Relaxed structures from a DFT study of the aqueous equilibrium [ScCl(H2O)7]²⁺ + Cl⁻ ⇌ [ScCl2(H2O)5]⁺ + 2 H2O

They can include metastable forms and fragments. Learned potentials proposed many of the starting structures.

A dissolved species (2 Cl, 8 H, 4 O and 1 Sc atoms, charge +1, singlet), relaxed in B3LYP-D4 in a continuum of water:
15
pbc="F F F"
Sc 0.365 -0.384 0.47
Cl -0.317 -1.101 2.654
Cl 2.584 -1.285 0.355
O 1.225 1.512 1.063
O -1.477 0.818 0.378
O -0.646 -2.105 -0.373
O 0.513 0.188 -1.65
H 2.164 1.753 1.002
H 0.714 2.338 1.068
H -1.754 1.286 -0.427
H -2.289 0.557 0.842
H -0.751 -2.219 -1.333
H -1.378 -2.581 0.052
H -0.249 0.558 -2.126
H 1.296 0.663 -1.974

A dissolved species (2 Cl, 10 H, 5 O and 1 Sc atoms, charge +1, singlet), relaxed in B3LYP-D4 in a continuum of water:
18
pbc="F F F"
Sc -0.597 -0.175 -0.078
Cl -2.638 0.971 0.507
Cl -1.753 -2.155 -1.146
O -0.547 -1.806 1.446
O 0.292 1.912 -0.484
O 0.33 0.57 1.864
O -0.666 0.298 -2.24
O 1.451 -0.817 -0.551
H 0.532 1.517 1.924
H -0.102 0.999 -2.602
H 1.909 -0.472 -1.335
H 1.246 2.017 -0.333
H 0.199 -1.937 2.053
H 2.116 -0.874 0.155
H -0.082 0.338 2.712
H -0.128 2.684 -0.071
H -0.773 -0.39 -2.915
H -0.79 -2.68 1.096

A dissolved species (2 Cl, 10 H, 5 O and 1 Sc atoms, charge +1, singlet), relaxed in B3LYP-D4 in a continuum of water:
18
pbc="F F F"
Sc -0.597 -0.178 -0.09
Cl -2.658 0.811 0.696
Cl -1.744 -2.125 -1.218
O -0.548 -1.812 1.409
O 0.178 1.932 -0.448
O 0.346 0.558 1.876
O -0.553 0.282 -2.272
O 1.472 -0.833 -0.453
H 1.264 0.874 1.834
H -0.766 -0.474 -2.843
H 2.001 -1.206 0.272
H -0.269 2.488 -1.106
H 0.081 -1.759 2.146
H 2.076 -0.286 -0.982
H -0.14 1.218 2.397
H 0.293 2.497 0.333
H 0.188 0.754 -2.689
H -0.623 -2.74 1.139

A dissolved species with 12 outer waters (2 Cl, 32 H, 16 O and 1 Sc atoms, charge +1, singlet), relaxed in B3LYP-D4 in a continuum of water:
51
pbc="F F F"
Sc -0.142 -0.965 1.402
Cl -1.042 -1.43 3.625
Cl 1.625 -2.659 1.458
O 1.229 0.54 2.191
O -1.608 0.691 1.141
O -1.564 -2.23 0.479
O 0.51 -0.304 -0.55
H 1.854 0.878 1.495
H 0.775 1.33 2.574
H -1.715 1 0.227
H -2.531 0.641 1.528
H -1.582 -2.315 -0.521
H -2.513 -2.185 0.795
H -0.132 0.062 -1.219
H 1.297 0.316 -0.505
O -1.595 -2.373 -2.174
H -1.671 -1.414 -2.366
H -0.659 -2.561 -2.396
O -1.121 0.384 -2.537
H -0.52 0.323 -3.317
H -1.623 1.207 -2.635
O 2.602 1.206 -0.021
H 2.645 2.14 -0.337
H 3.449 0.762 -0.289
O -4.036 -2.043 1.443
H -4.102 -1.129 1.803
H -4.738 -2.108 0.778
O -2.559 1.293 4.594
H -2.114 0.425 4.588
H -1.891 1.88 4.178
O 4.82 -0.184 -0.737
H 4.431 -1.074 -0.941
H 5.22 0.116 -1.567
O -3.957 0.586 2.358
H -3.604 0.898 3.233
H -4.622 1.236 2.083
O 2.7 3.804 -0.905
H 2.677 4.448 -0.179
H 1.933 4.031 -1.454
O 3.63 -2.615 -1.138
H 2.907 -2.499 -1.797
H 3.142 -2.697 -0.296
O -0.524 2.489 3.004
H -0.996 2.135 2.221
H -0.386 3.433 2.828
O 0.739 -0.178 -4.49
H 1.431 0.478 -4.676
H 0.416 -0.454 -5.362
O 1.256 -2.168 -2.539
H 1.2 -1.558 -3.304
H 1.06 -1.585 -1.774

A dissolved species with 12 outer waters (2 Cl, 34 H, 17 O and 1 Sc atoms, charge +1, singlet), relaxed in B3LYP-D4 in a continuum of water:
54
pbc="F F F"
Sc -1.064 -0.738 -0.912
Cl -3.329 0.005 -0.087
Cl -2.206 -2.847 -2.048
O -0.753 -2.477 0.378
O -0.27 1.325 -1.155
O -0.321 -0.025 1.115
O -1.596 -0.006 -2.905
O 0.855 -1.261 -1.687
H -0.456 0.936 1.32
H -0.953 0.567 -3.403
H 1.407 -0.6 -2.179
H 0.609 1.581 -0.787
H -0.161 -2.634 1.169
H 1.49 -1.8 -1.135
H -0.565 -0.477 1.951
H -0.898 2.061 -0.977
H -2.122 -0.498 -3.578
H -0.993 -3.334 -0.006
O 2.663 -2.501 -0.169
H 2.287 -3.249 0.321
H 2.687 -1.753 0.48
O 0.676 -2.84 2.583
H 0.127 -2.226 3.118
H 1.522 -2.377 2.469
O -2.269 3.043 -0.412
H -2.946 2.339 -0.381
H -2.673 3.794 -0.873
O -0.923 2.499 1.919
H -1.364 2.924 1.15
H -0.262 3.131 2.24
O 2.368 0.648 -2.858
H 3.241 0.42 -3.211
H 2.523 1.167 -2.031
O 2.313 1.834 -0.413
H 2.521 1.177 0.298
H 2.643 2.692 -0.108
O 2.44 -0.247 1.328
H 2.674 -0.207 2.286
H 1.456 -0.215 1.297
O 0.193 1.392 -4.371
H 1.032 1.219 -3.883
H 0.07 2.353 -4.331
O -2.914 0.842 3.039
H -2.27 1.551 2.824
H -3.157 0.5 2.156
O -0.94 -0.898 3.775
H -1.739 -0.333 3.608
H -0.368 -0.356 4.34
O -3.135 -1.453 -4.677
H -2.989 -2.192 -4.05
H -2.66 -1.71 -5.483
O 3.079 -0.207 4.007
H 2.799 -1.03 4.438
H 2.621 0.492 4.5
